Relaxed structures: Sr2AsH

One point defect at a time was put into Sr2AsH: H vacancy; As vacancy; Sr vacancy. The perfect cell has 32 atoms. Its lattice was held, and the atoms relaxed.

Sr2AsH (P4/mmm), relaxed in PBEsol (GPAW):
{"group": "P4/mmm", "cell": {"a": 5.024, "c": 4.036}, "sites": [["As", "1d", 0.5, 0.5, 0.5], ["H", "1a", 0, 0, 0], ["Sr", "2f", 0, 0.5, 0]]}

A neutral H vacancy in Sr2AsH (P4/mmm), 32-atom cell, relaxed in PBEsol (GPAW):
{"group": "I4/mmm", "cell": {"a": 10.048, "c": 16.142}, "sites": [["As", "16m", 0.2497, 0.2497, 0.1244], ["H", "2b", 0, 0, 0.5], ["H", "4c", 0, 0.5, 0], ["H", "4d", 0, 0.5, 0.25], ["H", "4e", 0, 0, 0.251], ["Sr", "8i", 0, 0.2585, 0], ["Sr", "8j", 0, 0.2475, 0.5], ["Sr", "16n", 0, 0.2495, 0.2495]]}

A neutral As vacancy in Sr2AsH (P4/mmm), 32-atom cell, relaxed in PBEsol (GPAW):
{"group": "I4/mmm", "cell": {"a": 10.048, "c": 16.142}, "sites": [["As", "2a", 0, 0, 0], ["As", "4c", 0, 0.5, 0], ["As", "4d", 0, 0.5, 0.25], ["As", "4e", 0, 0, 0.2549], ["H", "16m", 0.2498, 0.2498, 0.3747], ["Sr", "16n", 0, 0.2487, 0.1239], ["Sr", "16n", 0, 0.2558, 0.3715]]}

A neutral Sr vacancy in Sr2AsH (P4/mmm), 32-atom cell, relaxed in PBEsol (GPAW):
{"group": "Immm", "cell": {"a": 10.048, "b": 10.048, "c": 16.142}, "sites": [["As", "8l", 0, 0.2481, 0.3764], ["As", "8l", 0, 0.2629, 0.1312], ["H", "4e", 0.2333, 0.5, 0.5], ["H", "4f", 0.2479, 0.5, 0], ["H", "8m", 0.2482, 0, 0.2415], ["Sr", "2b", 0, 0.5, 0.5], ["Sr", "2c", 0, 0, 0.5], ["Sr", "2d", 0, 0.5, 0], ["Sr", "4i", 0, 0, 0.2337], ["Sr", "4j", 0, 0.5, 0.2564], ["Sr", "8k", 0.25, 0.25, 0.25], ["Sr", "8n", 0.2277, 0.2298, 0]]}
